Relaxed surfaces of SnMgPd (F-43m)

Miller indices refer to the conventional cell with roughly a = 6.3 Å. A slab's termination, or an adsorbate's site, needn't be the most stable one. Unless it was free, the lattice is the bulk crystal's, which may come from another functional.

A (111) slab (4 Mg, 4 Pd and 4 Sn atoms), relaxed in PBEsol with the first 6 atoms held:
12
Lattice="4.4358 0 0 -2.2179 3.8415 0 0 0 26.9963" pbc="T T F"
Mg 2.218 1.28 10.782
Pd 0 0 11.687
Sn 0 2.561 12.593
Mg 0 0 14.404
Pd 0 2.561 15.309
Sn 2.218 1.28 16.215
Mg 0 2.561 7.352
Pd 2.218 1.28 8.113
Sn 0 0 8.951
Mg 0 2.561 17.983
Pd 2.218 1.28 18.936
Sn 0 0 19.734

A (110) slab (7 Mg, 7 Pd and 7 Sn atoms), relaxed in PBEsol:
21
Lattice="4.4358 0 0 0 6.2731 0 0 0 27.6273" pbc="T T F"
Sn 0 0.043 7.165
Pd 2.218 1.498 7.281
Mg 0 3.084 7.259
Pd 0 4.737 9.335
Sn 2.218 3.137 9.394
Mg 2.218 6.27 9.433
Sn 0 0.004 11.593
Pd 2.218 1.585 11.624
Mg 0 3.155 11.58
Sn 2.218 3.165 13.814
Pd 0 4.702 13.814
Mg 2.218 6.272 13.814
Sn 0 0.004 16.034
Pd 2.218 1.585 16.004
Mg 0 3.155 16.047
Sn 2.218 3.137 18.233
Mg 2.218 6.27 18.194
Pd 0 4.737 18.293
Pd 2.218 1.498 20.346
Mg 0 3.084 20.368
Sn 0 0.043 20.462

A (331) slab (10 Mg, 10 Pd and 10 Sn atoms), relaxed in PBEsol with the first 12 atoms held:
30
Lattice="4.4358 0 0 2.2179 9.6676 0 0 0 27.992" pbc="T T F"
Mg 4.436 4.071 11.477
Pd 2.218 2.544 11.837
Sn 4.436 1.018 12.197
Mg 2.218 7.632 12.917
Pd 4.436 6.106 13.276
Sn 2.218 4.579 13.636
Mg 2.218 1.526 14.356
Pd 0 0 14.716
Sn 4.436 8.141 15.075
Mg 4.436 5.088 15.795
Pd 2.218 3.562 16.155
Sn 4.436 2.035 16.515
Mg 4.437 2.905 7.433
Pd 2.218 1.403 7.618
Sn 2.218 9.593 7.824
Mg 2.219 6.576 8.657
Pd 4.439 5.068 9.024
Sn 2.221 3.556 9.287
Mg 2.22 0.506 10.065
Pd 2.22 8.662 10.366
Sn 4.437 7.129 10.761
Mg 2.218 8.678 17.23
Pd 4.435 7.149 17.611
Sn 2.218 5.593 17.949
Mg 2.218 2.516 18.625
Pd 4.436 1.023 19.067
Sn 4.436 9.199 19.376
Mg 4.435 6.1 20.067
Pd 2.217 4.508 20.373
Sn 4.435 3.113 20.748

A (211) slab (20 Mg, 20 Pd and 20 Sn atoms), relaxed in PBEsol with the first 24 atoms held:
60
Lattice="8.8716 0 0 0 10.8654 0 0 0 25.8445" pbc="T T F"
Sn 2.218 0 11.001
Sn 6.654 0 11.001
Mg 2.218 5.433 11.001
Mg 6.654 5.433 11.001
Pd 2.218 8.149 11.001
Pd 6.654 8.149 11.001
Mg 0 1.811 12.282
Mg 4.436 1.811 12.282
Pd 0 4.527 12.282
Pd 4.436 4.527 12.282
Sn 0 7.244 12.282
Sn 4.436 7.244 12.282
Pd 2.218 0.905 13.562
Pd 6.654 0.905 13.562
Sn 2.218 3.622 13.562
Sn 6.654 3.622 13.562
Mg 2.218 9.054 13.562
Mg 6.654 9.054 13.562
Sn 0 0 14.843
Sn 4.436 0 14.843
Mg 0 5.433 14.843
Mg 4.436 5.433 14.843
Pd 0 8.149 14.843
Pd 4.436 8.149 14.843
Pd 0.054 8.269 7.258
Pd 4.381 8.269 7.258
Mg 0.003 5.585 7.391
Mg 4.433 5.585 7.391
Sn 5.129 10.755 7.355
Sn 8.178 10.755 7.355
Sn 2.218 7.315 8.408
Sn 6.654 7.469 8.359
Mg 2.218 1.862 8.531
Pd 2.218 4.59 8.484
Pd 6.654 4.738 8.502
Mg 6.654 2.09 8.616
Pd 0.001 0.943 9.709
Pd 4.435 0.943 9.709
Sn 0.015 3.666 9.702
Sn 4.421 3.666 9.702
Mg 0.031 9.055 9.808
Mg 4.404 9.055 9.808
Sn 2.218 7.248 16.014
Sn 6.654 7.247 16.02
Mg 2.218 1.819 16.1
Mg 6.654 1.82 16.103
Pd 2.218 4.578 16.246
Pd 6.654 4.572 16.23
Sn 0 3.471 17.33
Sn 4.436 3.471 17.33
Pd 4.438 0.856 17.418
Pd 8.87 0.856 17.418
Mg 0.001 9.081 17.372
Mg 4.435 9.081 17.372
Mg 0.01 6.235 18.03
Mg 4.426 6.235 18.03
Pd 2.218 8.036 18.483
Pd 6.654 8.034 18.487
Sn 2.218 10.739 18.527
Sn 6.654 10.737 18.519
